Relaxed structures from a DFT study of these cases:
- interstitial Ni in NiSi (Pnma)
- interstitial Si in NiSi (Pnma)
- Ni vacancy in NiSi (Pnma)
- Si vacancy in NiSi (Pnma)
- Ni on Si's site in NiSi (Pnma)
- Si on Ni's site in NiSi (Pnma)

They can include metastable forms and reference structures, such as a clean host or a free molecule. Learned potentials proposed many of the starting structures, and made any amorphous part.

A periodic cell (Ni96Si95), relaxed in r2SCAN:
191
Lattice="-10.2237 10.0283 0 10.2237 10.0283 0 0 -10.0283 -11.1466" pbc="T T T"
Si 0.912 -5.846 -10.68
Si -4.204 -2.507 -10.67
Si 0.915 -2.507 -10.682
Si 6.029 -2.507 -10.699
Si -9.313 0.837 -10.684
Si -4.194 0.84 -10.684
Si 0.912 0.832 -10.68
Si 6.027 0.837 -10.68
Si -4.197 4.177 -10.68
Si 0.911 4.177 -10.684
Si 6.03 4.174 -10.684
Si 0.904 7.521 -10.704
Ni -2.599 -4.169 -10.08
Ni 2.52 -4.178 -10.095
Ni -7.714 -0.837 -10.103
Ni -2.599 -0.845 -10.08
Ni 2.52 -0.836 -10.095
Ni 7.628 -0.836 -10.093
Ni -7.713 2.506 -10.088
Ni -2.593 2.503 -10.09
Ni 2.511 2.509 -10.088
Ni 7.63 2.511 -10.09
Ni -2.595 5.85 -10.093
Ni 2.51 5.851 -10.103
Ni -0.04 -7.518 -9.411
Ni -0.043 -4.174 -9.408
Ni -5.152 -0.817 -9.427
Ni -0.043 -0.841 -9.408
Ni 5.076 -0.838 -9.416
Ni -5.153 2.508 -9.41
Ni -0.04 2.503 -9.411
Ni 5.071 2.506 -9.41
Ni 5.071 5.832 -9.427
Ni -5.148 5.853 -9.416
Ni -0.041 5.853 -9.42
Ni -0.041 9.19 -9.42
Si -1.651 -5.838 -8.814
Si -1.656 -2.507 -8.783
Si 3.476 -2.507 -8.828
Si -6.758 0.831 -8.822
Si -1.651 0.824 -8.814
Si 3.471 0.837 -8.824
Si 8.583 0.838 -8.825
Si -6.753 4.178 -8.824
Si -1.641 4.177 -8.825
Si 3.465 4.183 -8.822
Si -1.643 7.521 -8.824
Si 3.471 7.521 -8.844
Si 1.646 -4.178 -7.898
Si -3.509 -0.867 -7.854
Si 1.646 -0.836 -7.898
Si -8.582 2.499 -7.886
Si -3.469 2.495 -7.894
Si 1.641 2.516 -7.886
Si 6.754 2.519 -7.894
Si -3.471 5.846 -7.895
Si 1.644 5.856 -7.9
Si 6.715 5.881 -7.854
Si -3.471 9.196 -7.895
Si 1.644 9.186 -7.9
Ni 5.117 7.521 -7.36
Ni 0.039 -5.84 -7.305
Ni 0.06 -2.507 -7.308
Ni -5.079 0.84 -7.31
Ni 0.039 0.826 -7.305
Ni 5.152 0.847 -7.305
Ni -5.071 4.167 -7.305
Ni 0.038 4.181 -7.308
Ni 5.144 4.174 -7.31
Ni -5.071 7.521 -7.304
Ni 0.041 7.521 -7.311
Ni 0.038 10.862 -7.308
Ni -2.531 -2.507 -6.628
Ni 2.607 -2.507 -6.628
Ni -2.524 0.822 -6.628
Ni 2.597 0.839 -6.626
Ni -7.627 4.175 -6.626
Ni -2.518 4.172 -6.627
Ni 2.612 4.205 -6.627
Ni 7.7 4.193 -6.628
Ni -2.52 7.521 -6.628
Ni 2.612 7.521 -6.633
Ni 2.612 10.838 -6.627
Ni -2.518 10.87 -6.627
Si -0.934 -4.155 -6.031
Si -0.934 -0.859 -6.031
Si 4.203 -0.828 -6.039
Si -6.025 2.494 -6.032
Si -0.914 2.501 -6.041
Si 4.199 2.521 -6.032
Si -6.021 5.843 -6.039
Si -0.916 5.851 -6.038
Si 4.281 5.914 -6.001
Si 4.281 9.128 -6.001
Si -0.916 9.191 -6.038
Si -0.914 12.541 -6.041
Si 0.927 -2.507 -5.11
Si -4.21 0.781 -5.105
Si 0.909 0.829 -5.113
Si -4.196 4.165 -5.106
Si 0.923 4.186 -5.117
Si 6.014 4.233 -5.105
Si -4.198 7.521 -5.108
Si 0.927 7.521 -5.117
Si -4.196 10.877 -5.106
Si 0.923 10.857 -5.117
Si 0.909 14.213 -5.113
Ni -2.59 -0.782 -4.515
Ni 2.526 -0.83 -4.52
Ni -2.596 2.491 -4.522
Ni 2.516 2.513 -4.521
Ni -7.697 5.845 -4.52
Ni -2.597 5.847 -4.519
Ni 7.633 5.797 -4.515
Ni 2.523 5.85 -4.528
Ni -2.597 9.195 -4.519
Ni 2.523 9.192 -4.528
Ni 2.516 12.53 -4.521
Ni -2.596 12.551 -4.522
Ni -0.027 -0.84 -3.842
Ni -5.149 2.489 -3.842
Ni -0.036 2.511 -3.844
Ni 5.075 2.525 -3.842
Ni -5.149 5.846 -3.842
Ni 5.017 5.825 -3.811
Ni -0.039 5.852 -3.843
Ni -5.149 9.196 -3.842
Ni -0.039 9.191 -3.843
Ni 5.017 9.217 -3.811
Ni -0.036 12.531 -3.844
Ni -0.027 15.882 -3.842
Si 3.473 0.845 -3.252
Si -6.75 4.169 -3.252
Si -1.642 4.172 -3.255
Si -6.751 7.521 -3.251
Si 3.494 7.521 -3.271
Si 8.53 7.521 -3.333
Si -1.642 10.871 -3.255
Si -1.633 0.83 -3.25
Si 3.48 4.182 -3.247
Si -1.643 7.521 -3.25
Si 3.48 10.861 -3.247
Si -1.633 14.213 -3.25
Si 6.741 5.86 -2.371
Si 6.741 9.183 -2.371
Si -3.466 2.497 -2.325
Si 1.64 2.511 -2.323
Si -3.472 5.847 -2.321
Si 1.645 5.857 -2.332
Si -8.584 9.188 -2.326
Si -3.472 9.196 -2.321
Si 1.645 9.186 -2.332
Si -3.466 12.546 -2.325
Si 1.64 12.531 -2.323
Si 1.64 15.882 -2.326
Ni 0.01 17.55 -1.761
Ni 0.04 0.836 -1.733
Ni -5.071 4.168 -1.737
Ni 0.037 4.184 -1.731
Ni 5.152 4.162 -1.711
Ni -5.071 7.521 -1.731
Ni 0.035 7.521 -1.731
Ni 5.155 7.521 -1.745
Ni -5.071 10.874 -1.737
Ni 0.037 10.858 -1.731
Ni 5.152 10.88 -1.711
Ni 0.04 14.206 -1.733
Ni -2.517 4.177 -1.056
Ni 2.592 4.183 -1.053
Ni -7.628 7.521 -1.058
Ni -2.524 7.521 -1.051
Ni 2.594 7.521 -1.057
Ni 7.704 7.521 -1.071
Ni -7.632 10.862 -1.056
Ni -2.517 10.866 -1.056
Ni 2.592 10.859 -1.053
Ni 7.704 10.851 -1.056
Ni -2.52 14.219 -1.056
Ni 2.592 14.208 -1.056
Si -0.918 2.506 -0.465
Si -6.025 5.843 -0.468
Si 4.2 5.85 -0.471
Si -0.921 5.853 -0.454
Si -6.025 9.2 -0.468
Si -0.921 9.189 -0.454
Si 4.2 9.193 -0.471
Si 9.302 9.186 -0.474
Si -6.032 12.531 -0.453
Si -0.918 12.536 -0.465
Si 4.192 12.54 -0.453
Si -0.922 15.885 -0.474

A periodic cell (Ni97Si95), relaxed in r2SCAN:
192
Lattice="-10.2237 10.0283 0 10.2237 10.0283 0 0 -10.0283 -11.1466" pbc="T T T"
Si 0.912 -5.853 -10.675
Si -4.193 -2.507 -10.677
Si 0.926 -2.507 -10.686
Si 6.026 -2.507 -10.694
Si -9.315 0.831 -10.683
Si -4.191 0.837 -10.684
Si 0.912 0.839 -10.675
Si 6.023 0.845 -10.679
Si -4.201 4.169 -10.679
Si 0.909 4.183 -10.683
Si 6.032 4.178 -10.684
Si 0.9 7.521 -10.71
Ni -2.589 -4.175 -10.092
Ni 2.522 -4.184 -10.096
Ni -7.715 -0.838 -10.106
Ni -2.589 -0.84 -10.092
Ni 2.522 -0.831 -10.096
Ni 7.623 -0.835 -10.096
Ni -7.711 2.494 -10.082
Ni -2.594 2.504 -10.09
Ni 2.512 2.52 -10.082
Ni 7.63 2.511 -10.09
Ni -2.6 5.849 -10.096
Ni 2.508 5.852 -10.106
Ni -0.035 -7.526 -9.408
Ni -0.036 -4.174 -9.414
Ni -5.145 -0.824 -9.429
Ni -0.036 -0.84 -9.414
Ni 5.074 -0.835 -9.417
Ni -5.155 2.497 -9.406
Ni -0.035 2.512 -9.408
Ni 5.069 2.517 -9.406
Ni -5.15 5.849 -9.417
Ni 5.079 5.838 -9.429
Ni -0.045 5.857 -9.421
Ni -0.045 9.186 -9.421
Si -1.641 -5.845 -8.821
Si -1.64 -2.507 -8.807
Si 3.475 -2.507 -8.832
Si -6.753 0.818 -8.813
Si -1.641 0.83 -8.821
Si 3.471 0.842 -8.824
Si 8.58 0.836 -8.825
Si -6.752 4.172 -8.824
Si -1.643 4.178 -8.825
Si 3.471 4.196 -8.813
Si -1.648 7.521 -8.827
Si 3.457 7.521 -8.847
Si 1.648 -4.181 -7.899
Si -3.481 -0.861 -7.872
Si 1.648 -0.833 -7.899
Si -8.575 2.485 -7.879
Si -3.476 2.495 -7.894
Si 1.649 2.529 -7.879
Si 6.748 2.519 -7.894
Si -3.472 5.846 -7.897
Si 1.64 5.862 -7.903
Si 6.742 5.875 -7.872
Si -3.472 9.196 -7.897
Si 1.64 9.181 -7.903
Ni 5.133 7.521 -7.415
Ni 0.046 -5.852 -7.31
Ni 0.061 -2.507 -7.309
Ni -5.074 0.809 -7.298
Ni 0.046 0.837 -7.31
Ni 5.15 0.844 -7.306
Ni -5.073 4.171 -7.306
Ni 0.039 4.187 -7.309
Ni 5.15 4.205 -7.298
Ni -5.072 7.521 -7.306
Ni 0.033 7.521 -7.309
Ni 0.039 10.856 -7.309
Ni -2.488 -2.507 -6.645
Ni 2.602 -2.507 -6.631
Ni -2.514 0.837 -6.635
Ni 2.599 0.84 -6.628
Ni -7.625 4.174 -6.628
Ni -2.521 4.173 -6.629
Ni 2.618 4.221 -6.622
Ni 7.71 4.178 -6.635
Ni -2.52 7.521 -6.629
Ni 2.602 7.521 -6.633
Ni 2.618 10.822 -6.622
Ni -2.521 10.87 -6.629
Si -0.919 -4.172 -6.041
Si -0.919 -0.842 -6.041
Si 4.201 -0.832 -6.04
Si -6.028 2.488 -6.043
Si -0.908 2.51 -6.041
Si 4.196 2.526 -6.043
Si -6.023 5.846 -6.04
Si -0.917 5.851 -6.036
Si -0.917 9.191 -6.036
Si -0.908 12.533 -6.041
Si 4.321 5.962 -5.949
Si 4.321 9.081 -5.949
Si 0.922 -2.507 -5.112
Si -4.199 0.81 -5.112
Si 0.912 0.832 -5.114
Si -4.2 4.167 -5.11
Si 0.924 4.185 -5.117
Si 6.025 4.204 -5.112
Si -4.197 7.521 -5.109
Si 0.929 7.521 -5.112
Ni 5.886 7.521 -5.073
Si -4.2 10.875 -5.11
Si 0.924 10.857 -5.117
Si 0.912 14.21 -5.114
Ni -2.576 -0.766 -4.523
Ni 2.522 -0.834 -4.522
Ni -2.593 2.504 -4.523
Ni 2.515 2.503 -4.525
Ni -7.702 5.848 -4.522
Ni -2.596 5.846 -4.52
Ni 2.516 5.844 -4.523
Ni 7.648 5.78 -4.523
Ni -2.596 9.196 -4.52
Ni 2.516 9.198 -4.523
Ni -2.593 12.538 -4.523
Ni 2.515 12.539 -4.525
Ni -0.031 -0.84 -3.848
Ni -5.149 2.495 -3.842
Ni -0.038 2.51 -3.844
Ni 5.075 2.519 -3.842
Ni -5.149 5.845 -3.842
Ni -0.038 5.852 -3.841
Ni -5.149 9.197 -3.842
Ni -0.038 9.19 -3.841
Ni -0.038 12.532 -3.844
Ni -0.031 15.882 -3.848
Ni 4.998 5.719 -3.736
Ni 4.998 9.324 -3.736
Si 3.471 0.839 -3.251
Si -6.752 4.176 -3.251
Si -1.637 4.177 -3.251
Si -6.749 7.521 -3.253
Si -1.64 7.521 -3.251
Si 3.541 7.521 -3.308
Si 8.511 7.521 -3.34
Si -1.637 10.866 -3.251
Si -1.632 0.841 -3.245
Si 3.441 4.147 -3.225
Si 3.441 10.895 -3.225
Si -1.632 14.202 -3.245
Si 6.747 5.845 -2.365
Si 6.747 9.198 -2.365
Si -3.464 2.506 -2.323
Si 1.635 2.501 -2.319
Si -3.47 5.848 -2.322
Si 1.653 5.859 -2.331
Si -8.59 9.183 -2.328
Si -3.47 9.194 -2.322
Si 1.653 9.183 -2.331
Si -3.464 12.537 -2.323
Si 1.635 12.541 -2.319
Si 1.634 15.887 -2.328
Ni 0 17.55 -1.766
Ni 0.039 0.833 -1.731
Ni 5.145 4.139 -1.702
Ni -5.072 4.175 -1.735
Ni 0.041 4.179 -1.73
Ni -5.069 7.521 -1.734
Ni 0.045 7.521 -1.734
Ni 5.153 7.521 -1.736
Ni -5.072 10.867 -1.735
Ni 0.041 10.863 -1.73
Ni 5.145 10.904 -1.702
Ni 0.039 14.209 -1.731
Ni -2.514 4.179 -1.056
Ni -7.629 7.521 -1.06
Ni -2.516 7.521 -1.055
Ni 2.604 7.521 -1.061
Ni 7.693 7.521 -1.081
Ni -7.634 10.853 -1.056
Ni -2.514 10.863 -1.056
Ni 7.706 10.86 -1.052
Ni -2.517 14.21 -1.052
Ni 2.59 14.218 -1.056
Ni 2.587 4.174 -1.044
Ni 2.587 10.868 -1.044
Si -0.916 2.506 -0.46
Si -6.023 5.849 -0.465
Si 4.201 5.844 -0.476
Si -0.91 5.852 -0.462
Si -6.023 9.194 -0.465
Si -0.91 9.19 -0.462
Si 4.201 9.199 -0.476
Si 9.296 9.185 -0.476
Si -0.916 12.536 -0.46
Si -0.928 15.886 -0.476
Si -6.035 12.518 -0.448
Si 4.188 12.552 -0.448

A periodic cell (Ni95Si97), relaxed in r2SCAN:
192
Lattice="-10.2237 10.0283 0 10.2237 10.0283 0 0 -10.0283 -11.1466" pbc="T T T"
Si 0.912 -5.85 -10.68
Si -4.196 -2.507 -10.683
Si 0.924 -2.507 -10.7
Si -9.316 0.83 -10.684
Si -4.196 0.828 -10.684
Si 0.912 0.836 -10.68
Si 6.034 0.865 -10.674
Si -4.189 4.15 -10.674
Si 0.907 4.185 -10.684
Si 6.028 4.186 -10.684
Si 0.902 7.521 -10.692
Si 6.061 -2.507 -10.508
Ni -2.592 -4.177 -10.095
Ni 2.509 -4.173 -10.078
Ni -7.713 -0.839 -10.095
Ni -2.592 -0.838 -10.095
Ni 2.509 -0.841 -10.078
Ni 7.623 -0.82 -10.098
Ni -7.713 2.501 -10.09
Ni -2.589 2.496 -10.092
Ni 2.511 2.513 -10.09
Ni 7.635 2.518 -10.092
Ni -2.6 5.834 -10.098
Ni 2.51 5.853 -10.095
Ni -0.039 -7.523 -9.413
Ni -0.031 -4.173 -9.415
Ni -5.152 -0.838 -9.412
Ni -0.031 -0.841 -9.415
Ni 5.066 -0.801 -9.376
Ni -5.154 2.492 -9.409
Ni -0.039 2.509 -9.413
Ni 5.07 2.522 -9.409
Ni -5.158 5.815 -9.376
Ni -0.05 5.855 -9.418
Ni 5.072 5.852 -9.412
Ni -0.05 9.188 -9.418
Si -1.637 -5.844 -8.823
Si -1.636 -2.507 -8.827
Si 3.466 -2.507 -8.806
Si -6.76 0.83 -8.824
Si -1.637 0.83 -8.823
Si 8.583 0.842 -8.82
Si 3.462 0.851 -8.811
Si -6.762 4.163 -8.811
Si -1.64 4.172 -8.82
Si 3.464 4.185 -8.824
Si -1.65 7.521 -8.824
Si 3.466 7.521 -8.826
Si 1.637 -4.177 -7.883
Si -3.467 -0.835 -7.901
Si 1.637 -0.837 -7.883
Si -8.586 2.504 -7.893
Si -3.469 2.503 -7.896
Si 1.638 2.51 -7.893
Si 6.755 2.511 -7.896
Si -3.465 5.843 -7.882
Si 6.757 5.85 -7.901
Si 1.637 5.853 -7.9
Si -3.465 9.2 -7.882
Si 1.637 9.189 -7.9
Ni 0.039 -5.852 -7.304
Ni 0.039 -2.507 -7.305
Ni -5.073 0.838 -7.316
Ni 0.039 0.838 -7.304
Ni 5.15 0.845 -7.3
Ni -5.074 4.17 -7.3
Ni 0.04 4.183 -7.307
Ni 5.15 4.176 -7.316
Ni -5.071 7.521 -7.304
Ni 0.037 7.521 -7.307
Ni 5.15 7.521 -7.31
Ni 0.04 10.859 -7.307
Ni -2.512 -2.507 -6.631
Ni 2.595 -2.507 -6.617
Ni -2.515 0.834 -6.628
Ni 2.591 0.836 -6.622
Ni -7.633 4.179 -6.622
Ni -2.513 4.175 -6.626
Ni 2.592 4.179 -6.628
Ni 7.709 4.18 -6.628
Ni -2.516 7.521 -6.626
Ni 2.596 7.521 -6.627
Ni -2.513 10.868 -6.626
Ni 2.592 10.863 -6.628
Si -0.911 -4.179 -6.038
Si -0.911 -0.836 -6.038
Si 4.198 -0.833 -6.035
Si -6.03 2.507 -6.038
Si -0.914 2.509 -6.04
Si 4.194 2.507 -6.038
Si -6.026 5.847 -6.035
Si 4.202 5.842 -6.05
Si -0.911 5.851 -6.034
Si -0.911 9.191 -6.034
Si 4.202 9.201 -6.05
Si -0.914 12.534 -6.04
Si 0.912 -2.507 -5.108
Si 0.911 0.833 -5.106
Si -4.203 0.85 -5.125
Si -4.199 4.183 -5.112
Si 0.909 4.177 -5.112
Si 6.02 4.164 -5.125
Si -4.196 7.521 -5.107
Si 0.92 7.521 -5.113
Si 6.023 7.521 -5.133
Si -4.199 10.859 -5.112
Si 0.909 10.866 -5.112
Si 0.911 14.21 -5.106
Ni -2.602 -0.835 -4.53
Ni 2.515 -0.836 -4.519
Ni -2.593 2.519 -4.523
Ni 2.515 2.505 -4.517
Ni -7.708 5.85 -4.519
Ni 2.522 5.82 -4.526
Ni 7.622 5.849 -4.53
Ni -2.593 5.851 -4.522
Ni -2.593 9.191 -4.522
Ni 2.522 9.223 -4.526
Ni -2.593 12.524 -4.523
Ni 2.515 12.538 -4.517
Ni -0.046 -0.841 -3.838
Ni -5.15 2.517 -3.843
Ni -0.037 2.512 -3.842
Ni 5.074 2.497 -3.843
Ni 5.081 5.85 -3.843
Ni -5.152 5.853 -3.84
Ni -0.029 5.856 -3.838
Ni -5.152 9.189 -3.84
Ni -0.029 9.186 -3.838
Ni 5.081 9.193 -3.843
Ni -0.037 12.53 -3.842
Ni -0.046 15.884 -3.838
Si -1.621 0.857 -3.268
Si -1.639 7.521 -3.251
Si 3.406 7.521 -3.335
Si 8.567 7.521 -3.251
Si -1.621 14.185 -3.268
Si 3.467 0.832 -3.25
Si -6.757 4.182 -3.25
Si -1.635 4.188 -3.25
Si 3.481 4.164 -3.243
Si -6.758 7.521 -3.248
Si -1.635 10.855 -3.25
Si 3.481 10.878 -3.243
Si 6.81 5.741 -2.371
Si 6.81 9.301 -2.371
Si -3.467 2.531 -2.33
Si 1.64 2.503 -2.322
Si 1.65 5.846 -2.318
Si -3.468 5.853 -2.326
Si -8.586 9.189 -2.324
Si -3.468 9.19 -2.326
Si 1.65 9.196 -2.318
Si -3.467 12.512 -2.33
Si 1.64 12.54 -2.322
Si 1.638 15.882 -2.324
Ni 0.038 0.832 -1.731
Ni 5.162 4.139 -1.732
Ni -5.076 4.19 -1.734
Ni 0.046 4.185 -1.733
Ni -5.074 7.521 -1.733
Ni 0.043 7.521 -1.735
Si 5.147 7.521 -1.68
Ni -5.076 10.852 -1.734
Ni 0.046 10.858 -1.733
Ni 5.162 10.904 -1.732
Ni 0.038 14.211 -1.731
Ni 0.023 17.55 -1.736
Ni -2.513 4.186 -1.052
Ni 2.593 4.171 -1.051
Ni -7.632 7.521 -1.053
Ni -2.516 7.521 -1.055
Ni 2.636 7.521 -1.086
Ni 7.59 7.521 -1.095
Ni -7.632 10.858 -1.052
Ni -2.513 10.857 -1.052
Ni 2.593 10.871 -1.051
Ni 2.591 14.213 -1.052
Ni 7.715 10.898 -1.048
Ni -2.509 14.172 -1.048
Si -0.902 2.516 -0.463
Si -6.029 5.856 -0.461
Si -0.911 5.854 -0.464
Si -6.029 9.187 -0.461
Si -0.911 9.189 -0.464
Si 9.292 9.185 -0.473
Si -6.03 12.516 -0.456
Si -0.902 12.527 -0.463
Si 4.194 12.554 -0.456
Si -0.931 15.886 -0.473
Si 4.206 5.747 -0.383
Si 4.206 9.295 -0.383
